Cubic Y3GaP4 from first principles

This crystal was built from Y3InN4 (Pm-3m; itself a randomly generated crystal) by replacing N by P, then replacing In by Ga.

How was it computed?
r2SCAN: meta-GGA DFT (VASP), gave the structure
PBEsol: plane-wave DFT (VASP), relaxed for itself
PET-MAD-S 1.6: machine-learned potential, relaxed for itself

Computing times, on virtual CPUs of a shared Intel Xeon server
Method | k-points | One run
r2SCAN (VASP) | 6×6×6 | not given
PBEsol (VASP) | 6×6×6 | not given
MS2 (GPAW) | 6×6×6 | 2.9 min on 2 CPUs
HSEsol (VASP) | 4×4×4 | not given
PET-MAD-S 1.6 | n/a | under 1 s on 1 CPU
One run is the wall time to compute the 8-atom cell from scratch, at fixed geometry with those k-points, plus any analysis of its bands, orbitals and charges, which differs between methods.

A machine-learned potential finds that this structure, once disturbed, distorts and gains at least 50 meV per atom. The formation energy's elemental references include orthorhombic P. The density of states is a broadened average over interpolated bands, and can be 20% or more from the value at the Fermi level itself.

Where are the atoms?
data_Y3GaP4
_symmetry_space_group_name_H-M 'Pm-3m'
_symmetry_Int_Tables_number 221
_cell_length_a 5.614
_cell_length_b 5.614
_cell_length_c 5.614
_cell_angle_alpha 90
_cell_angle_beta 90
_cell_angle_gamma 90
loop_
_atom_site_label
_atom_site_fract_x
_atom_site_fract_y
_atom_site_fract_z
P1 0 0.5 0.5
P2 0 0 0
Y1 0 0 0.5
Ga1 0.5 0.5 0.5

What is known of its stability?
At 0 K, PBEsol finds it unstable, with imaginary vibration at the zone centre (down to 91i cm⁻¹).

What does the calculation predict?
Property | r2SCAN | PBEsol | PET-MAD-S 1.6
Formation energy (eV/atom) | −1.279 | −1.128 | −1.301
Volume per atom (Å³) | 22.11 | 21.30 | 22.18
Bulk modulus (GPa) | 86 | 86 | 82
Density of states at E_F (states/eV per atom) | 0.23 | 0.30 | n/a
Shear modulus (GPa) | 47 | n/a | 45

It has no band gap in r2SCAN, and the states at the Fermi level are mainly P p. With 8×8×8 k-points in place of 6×6×6, r2SCAN gives a density of states at E_F of 0.28 states/eV per atom.